Relaxed structures: amorphous Hf64Al36 oxynitride with 47% N

A learned potential made each cell by melting and quenching, and DFT then relaxed it at 0 K.

A cell of the glass, with its volume free (Al14Hf26N28O31), relaxed in r2SCAN+rVV10:
99
Lattice="10.6772 0 0 0 10.6772 0 0 0 10.6772" pbc="T T T"
O 2.698 5.076 0.208
Hf 3.931 6.761 0.243
O 7.803 8.734 0.225
N 4.076 0.258 0.319
Hf 8.671 4.271 0.471
O 6.766 0.698 0.595
O 5.292 8.317 0.6
N 8.801 6.384 0.709
O 9.349 0.121 0.754
Al 10.651 1.313 0.783
Al 9.415 9.055 0.851
Al 6.91 7.199 0.954
Al 1.272 4.52 1.123
O 5.523 5.879 1.17
Hf 1.441 9.169 1.333
Hf 2.856 1.602 1.448
O 9.437 2.526 1.37
Al 4.569 9.601 1.611
N 4.778 2.722 1.834
N 1.071 0.451 2.018
Hf 8.066 1.125 2.057
O 1.785 3.281 2.328
O 7.681 4.51 2.295
N 10.391 8.415 2.314
O 0.77 5.685 2.405
N 3.082 8.809 2.408
Hf 5.521 4.525 2.582
Hf 9.43 6.553 2.737
N 7.323 7.395 2.908
O 5.68 10.191 2.891
N 8.406 10.315 3.435
N 3.254 0.938 3.465
Al 6.994 9.126 3.453
N 7.156 2.225 3.574
N 3.952 5.122 3.771
Hf 1.195 1.548 3.914
Hf 5.169 1.499 3.872
Hf 1.989 4.934 3.908
Al 2.896 9.814 3.908
Al 7.909 3.86 3.969
O 9.91 1.879 4.244
O 9.436 4.704 4.25
Hf 10.041 9.342 4.288
O 6.547 4.908 4.567
N 1.229 10.282 4.743
N 9.402 7.429 4.81
N 1.378 3.326 5.126
Hf 8.063 1.118 5.217
O 4.804 2.952 5.173
Hf 7.247 6.827 5.159
O 6.672 8.763 5.208
Al 10.115 3.445 5.431
N 3.653 9.076 5.416
Al 4.79 4.759 5.465
N 5.975 0.771 5.836
N 1.879 6.175 5.782
O 9.184 10.288 5.986
N 8.548 2.783 6.246
N 5.147 6.522 6.242
Al 3.421 7.305 6.165
Hf 10.522 6.67 6.401
Hf 5.351 9.639 6.439
Al 1.817 4.369 6.634
Hf 2.042 9.924 6.628
O 10.538 4.628 6.779
O 3.62 4.16 6.917
O 7.907 6.457 7.088
N 0.494 8.608 7.086
Hf 4.91 2.318 7.167
O 0.803 0.719 7.549
N 6.168 3.846 7.573
N 3.492 0.436 7.793
O 3.052 8.301 7.757
Hf 9.823 10.186 7.869
Hf 6.099 5.808 7.982
Hf 7.859 2.738 8.182
O 8.28 8.947 8.344
N 1.61 3.884 8.426
O 5.696 9.357 8.463
N 10.54 6.418 8.598
O 6.128 1.355 8.708
Hf 2.029 1.864 8.678
N 8.718 0.921 8.811
Al 10.634 4.604 8.797
Hf 1.182 7.876 8.937
O 8.909 4.205 9.01
Al 3.21 4.472 9.129
O 4.258 5.922 9.105
O 3.962 2.849 9.292
Hf 3.921 9.709 9.328
Hf 8.756 7.248 9.37
Hf 7.282 10.367 9.515
O 6.837 6.617 9.678
N 10.511 8.839 10.033
O 6.993 3.371 10.434
N 2.664 8.312 10.385
N 1.432 1.773 10.502
Hf 5.47 2.147 10.614
O 0.013 4.386 10.649

A cell of the glass, with its volume free (Al15Hf27N29O33), relaxed in r2SCAN+rVV10:
104
Lattice="10.7106 0 0 0 10.7106 0 0 0 10.7106" pbc="T T T"
O 5.638 7.554 0.093
O 5.235 10.389 0.051
Hf 8.751 8.469 0.257
O 6.89 2.057 0.525
O 0.065 6.907 0.533
O 6.216 4.436 0.62
N 2.607 8.669 0.564
Al 2.811 4.642 0.727
N 1.821 0.912 0.888
O 9.552 4.106 0.931
N 10.577 9.562 0.869
O 3.852 3.241 0.96
Hf 0.252 2.516 1.122
N 7.771 10.293 1.076
Hf 3.914 7.419 1.612
Hf 7.703 3.577 1.688
Al 6.02 10.335 1.658
O 2.547 5.827 2.005
Al 10.463 7.6 2.336
N 8.694 8.008 2.282
Hf 1.697 9.827 2.278
O 5.008 0.902 2.423
N 5.489 8.739 2.384
Hf 3.261 2.091 2.51
Hf 9.182 10.406 2.521
N 1.501 3.389 2.733
N 9.904 1.642 2.758
Hf 6.891 7.225 2.778
N 7.708 5.249 2.979
O 5.12 6.018 3.012
Al 1.577 5.172 3.316
O 0.049 6.11 3.262
N 6.962 2.734 3.432
N 3.004 8.368 3.378
N 0.182 9.115 3.451
N 2.073 0.697 3.718
N 7.899 0.03 4.092
Al 5.617 1.548 4.089
Hf 5.945 4.504 4.144
Hf 0.626 2.212 4.196
N 4.237 2.936 4.151
Hf 4.861 8.977 4.35
Hf 9.149 5.396 4.421
O 9.784 3.572 4.576
N 6.789 7.798 4.727
Hf 8.338 1.936 4.773
Al 2.745 7.288 4.843
N 2.232 5.535 5.011
N 4.81 0.149 5.068
Al 7.837 9.289 5.166
Al 3.161 0.986 5.268
Hf 0.518 9.722 5.349
O 10.203 1.009 5.736
O 6.56 1.915 5.841
O 1.881 2.395 5.838
N 7.549 5.015 5.782
Hf 3.267 3.982 5.945
O 9.476 8.945 5.93
N 4.168 7.799 5.964
O 1.45 7.94 5.985
N 5.131 4.816 6.138
O 10.338 5.872 6.289
N 2.236 10.501 6.4
Hf 6.016 6.729 6.463
N 7.026 9.69 6.746
O 4.065 2.001 6.841
Al 1.309 6.192 6.823
O 8.688 2.937 7.029
Hf 5.646 0.346 7.091
Hf 6.384 3.409 7.33
Al 9.883 1.707 7.418
Hf 8.836 5.172 7.444
Hf 2.92 8.819 7.448
O 7.841 6.992 7.625
Hf 2.328 1.362 7.843
N 2.288 4.707 7.757
Hf 8.569 8.908 7.837
O 5.054 6.689 8.337
O 9.285 0.282 8.36
O 4.596 9.619 8.414
N 0.583 2.193 8.469
N 2.016 7.25 8.523
N 6.373 1.651 8.621
O 7.417 4.543 8.723
Al 3.395 5.939 8.735
Al 1.002 3.949 8.887
O 5.028 4.125 8.876
N 1.88 10.216 8.946
O 10.264 5.022 9.002
O 10.235 8.647 9.225
O 3.602 1.634 9.45
N 7.457 9.305 9.476
Al 5.7 8.977 9.728
Hf 0.116 0.006 9.854
Hf 6.2 5.774 9.879
Hf 7.753 0.713 9.964
Al 1.159 7.984 10.082
Hf 5.229 2.672 10.187
Hf 3.189 10.581 10.426
O 3.753 5.793 10.483
O 8.2 6.442 10.473
O 9.604 1.491 10.647
O 1.392 3.973 10.631
Al 9.748 5.545 10.628

A cell of the glass, with its volume free (Al15Hf24N27O30), relaxed in r2SCAN+rVV10:
96
Lattice="10.5255 0 0 0 10.5255 0 0 0 10.5255" pbc="T T T"
O 6.065 9.768 0.14
O 1.527 1.576 0.294
O 6.827 6.808 0.525
N 8.734 2.434 0.629
N 5.733 3.933 0.583
O 3.969 1.355 0.781
N 4.334 6.866 0.843
Hf 7.863 0.502 1.161
O 3.431 9.295 1.21
O 2.816 4.235 1.396
O 1.804 6.925 1.365
N 10.398 4.885 1.525
Hf 5.573 8.457 1.718
Al 10.411 6.829 1.822
N 7.726 8.967 1.793
O 6.399 1.436 2.021
Al 9.024 3.652 2.065
Al 2.067 8.598 2.308
Al 1.305 3.84 2.37
Hf 3.487 5.967 2.443
O 0.306 8.477 2.444
Hf 5.86 3.255 2.506
O 9.414 0.365 2.55
Hf 3.827 0.641 2.666
O 2.207 2.241 3.043
O 10.32 2.89 3.044
O 5.67 6.859 3.062
O 9.117 6.823 3.188
N 7.583 4.062 3.322
Hf 9.094 8.98 3.367
O 5.257 9.828 3.359
O 3.03 7.6 3.545
N 2.251 10.109 3.491
Hf 0.557 0.918 3.706
O 4.577 2.106 3.81
O 4.466 4.567 3.79
N 1.792 4.773 3.936
Hf 7.274 6.501 4.045
Al 3.147 3.193 4.328
O 7.399 1.368 4.734
N 7.605 8.515 4.847
Al 2.751 8.894 4.862
O 10.219 9.876 4.879
Hf 10.499 3.84 4.957
Al 7.445 3.083 5.067
Hf 6.377 10.335 5.142
Al 1.843 6.024 5.324
N 0.564 2.044 5.372
Al 4.965 5.048 5.47
O 1.426 7.751 5.523
N 6.28 6.323 5.938
O 4.183 8.725 5.915
N 8.704 4.015 6.038
O 3.177 2.932 6.129
N 5.994 3.669 6.117
O 3.487 5.836 6.11
Al 0.569 9.155 6.246
N 2.041 10.233 6.399
N 0.855 4.965 6.549
N 5.233 0.443 6.755
Al 7.23 4.999 6.903
Hf 8.127 8.1 6.857
Hf 1.631 1.614 7.046
O 7.764 10.246 7.092
O 8.714 6.248 7.245
Al 3.67 10.098 7.192
Hf 4.991 7.506 7.333
Hf 4.946 2.408 7.436
Al 9.732 4.813 7.383
N 9.973 8.84 7.687
Hf 2.503 5.105 7.986
Al 9.222 -0.001 8.107
N 10.443 1.309 8.194
N 6.731 8.123 8.355
N 3.233 1.393 8.511
O 6.767 4.933 8.627
O 4.159 3.911 8.744
N 4.076 6.402 8.696
Hf 6.202 10.29 8.657
N 4.065 9.188 8.755
N 6.447 1.835 8.853
N 1.437 6.641 8.913
N 9.361 4.164 9.091
Al 0.302 8.093 9.156
N 1.53 3.838 9.369
O 8.411 10.247 9.714
Hf 10.488 2.405 9.832
Hf 7.364 3.318 9.788
O 1.455 9.184 9.925
Hf 3.013 7.642 9.978
Hf 2.861 0.107 10.051
Hf 0.145 5.373 10.064
Hf 5.498 5.692 10.075
Hf 3.241 3.012 10.292
Hf 7.962 8.197 10.342
N 9.771 7.295 10.498

A cell of the glass, with its volume free (Al15Hf27N29O33), relaxed in r2SCAN+rVV10:
104
Lattice="10.836 0 0 0 10.836 0 0 0 10.836" pbc="T T T"
O 0.077 9.514 0.039
Al 7.144 3.459 0.067
O 3.727 6.051 0.07
Hf 9.29 5.664 0.476
O 2.633 10.805 0.496
Hf 3.557 3.744 0.849
Hf 1.702 6.422 0.802
N 9.946 1.402 0.909
Hf 5.788 6.234 0.916
N 5.488 4.202 1.169
O 1.744 2.587 1.292
O 2.056 8.436 1.253
Hf 4.969 10.631 1.296
N 10.637 7.098 1.456
O 5.455 8.527 1.492
N 4.237 1.791 1.728
O 7.446 2.653 1.7
Hf 7.83 8.83 1.704
N 7.816 6.681 1.866
Al 0.305 8.884 1.857
O 2.401 4.951 2.134
N 10.275 4.303 2.202
O 6.836 10.575 2.238
Hf 2.193 0.977 2.486
Hf 9.297 2.385 2.492
O 9.524 9.396 2.707
Hf 5.722 2.764 2.763
O 5.187 6.479 2.888
Al 4.951 8.295 3.214
O 3.982 10.033 3.237
O 1.117 10.068 3.181
Hf 1.093 3.746 3.287
Hf 10.375 6.33 3.375
N 0.353 1.809 3.509
O 4.806 4.116 3.902
Hf 7.282 6.266 3.903
O 1.217 7.284 3.871
O 6.715 8.456 3.861
O 8.652 1.117 3.955
O 5.812 1.245 4.187
N 2.969 1.71 4.314
Hf 7.199 10.515 4.331
Al 4.388 5.92 4.419
Hf 10.325 0.067 4.46
O 7.775 4.311 4.606
Hf 2.3 8.938 4.599
N 0.336 4.93 4.739
N 3.945 7.764 4.74
Al 4.387 0.271 4.752
N 9.004 6.831 4.834
O 2.981 5.178 5.248
Hf 3.692 3.308 5.502
N 5.926 6.107 5.49
O 5.678 10.044 5.592
N 8.764 9.941 5.66
Al 2.048 1.147 5.919
N 3.073 10.439 5.937
Al 6.55 4.437 6.01
Hf 1.408 6.363 5.994
Hf 9.537 4.731 6.066
N 0.903 8.477 6.114
Hf 5.689 8.071 6.242
N 0.376 0.548 6.383
N 5.395 3.133 6.501
Hf 9.395 7.965 6.565
O 2.53 2.505 6.953
O 10.328 3.276 6.97
O 7.808 4.772 7.243
N 10.517 6.196 7.165
Al 0.784 9.792 7.42
Al 8.621 10.567 7.404
N 7.436 7.856 7.532
Al 10.673 1.798 7.696
Al 3.668 10.074 7.657
O 2.266 6.034 7.85
N 4.6 8.493 7.943
O 6.961 10.674 8.026
N 9.949 9.412 8.236
O 4.277 0.89 8.279
O 9.13 1.146 8.336
Hf 4.862 3.431 8.442
N 5.251 5.398 8.378
Hf 7.322 6.076 8.67
N 2.128 10.074 8.727
Al 0.528 6.179 8.877
Hf 3.875 6.73 8.904
Al 5.948 0.925 9.012
Hf 6.516 9.075 9.284
N 0.617 1.652 9.4
N 6.343 2.602 9.503
N 9.401 6.679 9.546
Hf 2.602 1.109 9.614
O 3.298 3.073 9.804
O 1.601 7.52 9.759
Al 9.663 8.435 9.798
O 5.978 7.296 9.989
Hf 9.748 0.304 10.148
N 5.466 10.511 10.257
N 0.711 5.061 10.384
Al 1.843 9.226 10.433
O 9.048 3.675 10.619
O 7.285 5.256 10.584
N 8.256 9.386 10.581
Hf 0.147 3.122 10.815
